Relaxed surfaces of CdMgSe2 (P-4m2)

Miller indices refer to the conventional cell with roughly a = 4.2 Å, c = 6.0 Å. A slab's termination, or an adsorbate's site, needn't be the most stable one. Unless it was free, the lattice is the bulk crystal's, which may come from another functional.

A (112) slab (7 Cd, 7 Mg and 14 Se atoms), relaxed in r2SCAN+rVV10:
28
Lattice="5.9772 0 0 0 8.408 0 0 0 27.0897" pbc="T T F"
Se 4.459 1.985 6.867
Se 4.362 6.273 6.995
Mg 5.669 8.319 7.55
Cd 5.633 4.139 7.614
Cd 3.132 2.019 9.124
Mg 3.06 6.224 9.178
Se 1.563 8.296 9.231
Se 1.573 4.148 9.358
Se 4.534 6.163 11.318
Se 4.52 2.05 11.418
Mg 0.076 4.1 11.442
Cd 0.084 8.317 11.427
Mg 3.079 1.989 13.545
Se 1.573 4.052 13.504
Cd 3.115 6.193 13.545
Se 1.573 8.334 13.585
Mg 0.076 8.286 15.648
Se 4.52 1.928 15.672
Cd 0.084 4.069 15.662
Se 4.534 6.223 15.772
Se 1.573 8.239 17.732
Se 1.563 4.091 17.858
Mg 3.06 6.162 17.911
Cd 3.132 1.96 17.966
Mg 5.669 4.067 19.54
Cd 5.633 8.248 19.475
Se 4.362 6.113 20.094
Se 4.459 1.993 20.222

A (100) slab (4 Cd, 4 Mg and 8 Se atoms), relaxed in r2SCAN+rVV10 with the first 8 atoms held:
16
Lattice="4.2265 0 0 0 5.9134 0 0 0 29.1729" pbc="T T F"
Cd 0 0 11.417
Se 2.113 1.548 11.417
Mg 2.113 2.957 13.53
Se 0 4.366 13.53
Cd 0 0 15.643
Se 2.113 1.548 15.643
Mg 2.113 2.957 17.756
Se 0 4.366 17.756
Se 2.113 1.668 6.963
Cd 0 0.374 7.602
Mg 2.113 2.9 9.193
Se 0 4.335 9.296
Se 2.113 1.514 19.875
Cd 0 5.828 20
Mg 2.113 3.312 21.644
Se 0 4.491 22.257

A (001) slab (6 Cd, 6 Mg and 12 Se atoms), relaxed in r2SCAN+rVV10:
24
Lattice="5.9772 0 0 0 5.9772 0 0 0 32.1201" pbc="T T F"
Cd 0 0 8.29
Se 1.719 1.719 8.508
Se 4.258 4.258 8.508
Mg 2.989 0 9.993
Mg 0 2.989 9.993
Se 4.517 1.461 11.454
Se 1.461 4.517 11.454
Cd 2.989 2.989 12.971
Cd 0 0 13.092
Se 1.518 1.518 14.611
Se 4.459 4.459 14.611
Mg 2.989 0 16.06
Mg 0 2.989 16.06
Se 4.507 1.47 17.509
Se 1.47 4.507 17.509
Cd 2.989 2.989 19.028
Cd 0 0 19.149
Se 1.528 1.528 20.666
Se 4.449 4.449 20.666
Mg 2.989 0 22.127
Mg 0 2.989 22.127
Se 4.708 1.269 23.612
Se 1.269 4.708 23.612
Cd 2.989 2.989 23.831

A (113) slab (14 Cd, 14 Mg and 28 Se atoms), relaxed in r2SCAN+rVV10 with the first 22 atoms held:
56
Lattice="11.1484 0 0 -3.2047 11.5169 0 0 0 25.8982" pbc="T T F"
Se 7.055 0.412 10.835
Se 5.452 6.17 10.835
Cd 7.876 5.294 11.304
Cd 6.273 11.052 11.304
Se -0.048 1.538 11.773
Se -1.651 7.296 11.773
Mg 2.301 0.64 12.126
Mg 0.699 6.399 12.126
Se 3.85 2.622 12.48
Se 2.248 8.381 12.48
Cd 6.273 1.746 12.949
Cd 4.671 7.504 12.949
Se 7.895 3.748 13.418
Se 6.293 9.506 13.418
Mg 10.245 2.851 13.772
Mg 8.643 8.609 13.772
Se 0.645 4.833 14.125
Se -0.957 10.591 14.125
Cd 3.068 3.956 14.595
Cd 1.466 9.714 14.595
Se 6.293 0.2 15.064
Se 4.691 5.958 15.064
Se -1.116 8.129 7.179
Se 0.752 1.372 7.467
Se 2.962 8.903 8.207
Mg -1.974 10.462 8.181
Se 4.834 3.296 8.293
Cd 0.996 7.246 8.398
Cd 3.099 1.496 8.487
Se 8.711 4.207 9.037
Mg 5.03 7.991 9.148
Se 6.954 9.567 9.18
Mg 6.953 2.44 9.278
Cd 8.773 7.565 9.305
Cd -0.154 2.912 9.441
Se 1.398 5.142 9.972
Se -0.163 10.857 10.063
Mg 3.797 4.26 10.416
Mg 2.208 9.974 10.386
Mg 7.087 5.106 15.507
Mg 5.51 10.983 15.48
Se 8.629 7.122 15.843
Se 10.329 1.428 15.937
Cd 1.673 0.328 16.46
Cd 1.112 5.329 16.631
Mg 5.409 1.996 16.663
Mg 4.043 7.754 16.696
Se 1.591 8.012 16.666
Se 2.973 2.613 16.875
Cd 7.586 9.014 17.428
Cd 9.44 3.381 17.501
Se 6.894 3.737 17.629
Mg -0.732 7.668 17.699
Se 5.186 9.694 17.671
Se -1.457 10.043 18.427
Se -0.33 5.224 18.711

A (113) slab (14 Cd, 14 Mg and 28 Se atoms), relaxed in r2SCAN+rVV10:
56
Lattice="5.9772 0 0 0 21.4806 0 0 0 25.8982" pbc="T T F"
Se 1.424 12.66 7.246
Se 4.281 2.145 7.493
Se 1.496 16.821 7.909
Se 4.326 6.251 8.091
Mg 2.65 14.502 8.12
Cd 0.048 0.687 8.393
Mg 5.558 4.169 8.407
Se 4.25 10.394 9.014
Cd 5.575 8.265 9.186
Mg 0.047 12.215 9.207
Cd 2.911 18.367 9.219
Se 1.834 20.904 9.527
Mg 3.094 1.678 9.752
Se 4.553 14.347 9.85
Se 1.469 3.622 9.991
Cd 0.196 16.342 10.149
Cd 3.04 5.832 10.328
Se 1.489 7.86 10.936
Se 4.771 18.547 10.94
Mg 3.026 9.961 11.149
Se 1.462 11.953 11.506
Mg 0.197 20.62 11.551
Se 4.632 1.162 11.701
Cd 3.119 13.918 11.986
Cd 0.086 3.36 12.288
Se 1.687 16.147 12.379
Se 4.4 5.358 12.577
Mg 5.964 7.378 12.949
Mg 3.212 18.119 12.949
Se 4.4 9.399 13.321
Se 1.687 20.091 13.519
Cd 0.086 11.397 13.61
Cd 3.119 0.839 13.912
Se 4.632 13.595 14.197
Mg 0.197 15.618 14.347
Se 1.462 2.804 14.392
Mg 3.026 4.796 14.749
Se 1.489 6.897 14.963
Se 4.771 17.691 14.958
Cd 3.04 8.925 15.57
Cd 0.196 19.896 15.75
Se 1.469 11.135 15.908
Se 4.553 0.41 16.048
Mg 3.094 13.079 16.146
Se 1.834 15.334 16.372
Mg 0.047 2.542 16.692
Cd 5.575 6.492 16.713
Cd 2.911 17.87 16.679
Se 4.25 4.363 16.885
Mg 5.558 10.588 17.491
Cd 0.048 14.07 17.505
Mg 2.65 0.255 17.778
Se 4.326 8.506 17.808
Se 1.496 19.416 17.989
Se 4.281 12.612 18.406
Se 1.424 2.097 18.652

A (100) slab (6 Cd, 6 Mg and 12 Se atoms), relaxed in r2SCAN+rVV10 with the first 8 atoms held:
24
Lattice="4.2265 0 0 0 5.9134 0 0 0 37.626" pbc="T T F"
Cd 0 0 15.643
Se 2.113 1.548 15.643
Mg 2.113 2.957 17.756
Se 0 4.366 17.756
Cd 0 0 19.87
Se 2.113 1.548 19.87
Mg 2.113 2.957 21.983
Se 0 4.366 21.983
Se 2.113 1.68 6.869
Cd 0 0.397 7.536
Mg 2.113 2.928 9.086
Se 0 4.356 9.229
Se 2.113 1.564 11.298
Cd 0 5.897 11.382
Mg 2.113 2.925 13.471
Se 0 4.361 13.509
Se 2.113 1.538 24.114
Cd 0 5.874 24.158
Mg 2.113 2.932 26.247
Se 0 4.381 26.332
Se 2.113 1.528 28.396
Cd 0 5.853 28.566
Mg 2.113 3.329 30.163
Se 0 4.494 30.806

A (112) slab (10 Cd, 10 Mg and 20 Se atoms), relaxed in r2SCAN+rVV10 with the first 10 atoms held:
40
Lattice="5.9772 0 0 0 8.408 0 0 0 33.3954" pbc="T T F"
Se 1.494 8.344 13.594
Se 4.483 1.918 15.598
Cd 0 4.069 15.647
Mg 0 8.273 15.647
Se 4.483 6.219 15.696
Cd 2.989 1.944 17.749
Mg 2.989 6.148 17.749
Se 1.494 8.201 17.699
Se 1.494 4.095 17.798
Se 4.483 6.077 19.801
Se 4.4 1.999 6.831
Se 4.305 6.295 6.959
Mg 5.614 8.339 7.524
Cd 5.571 4.156 7.574
Cd 3.065 2.025 9.084
Mg 3.001 6.232 9.141
Se 1.501 8.301 9.217
Se 1.51 4.156 9.321
Se 4.474 6.172 11.281
Se 4.456 2.054 11.375
Mg 0.013 4.105 11.406
Cd 0.027 8.326 11.421
Mg 3.01 1.992 13.49
Se 1.497 4.052 13.479
Cd 3.029 6.2 13.485
Se 4.486 1.961 19.916
Mg 0.022 4.021 19.905
Cd 0.04 8.221 19.911
Mg 3.002 1.908 21.989
Se 1.467 3.958 22.021
Cd 3.016 6.095 21.974
Se 1.485 8.249 22.115
Se 4.498 1.856 24.074
Se 4.489 6.12 24.179
Cd 0.077 3.988 24.312
Mg 0.013 8.188 24.255
Cd 2.582 1.856 25.822
Mg 2.625 6.082 25.871
Se 1.316 8.126 26.436
Se 1.411 4.013 26.564
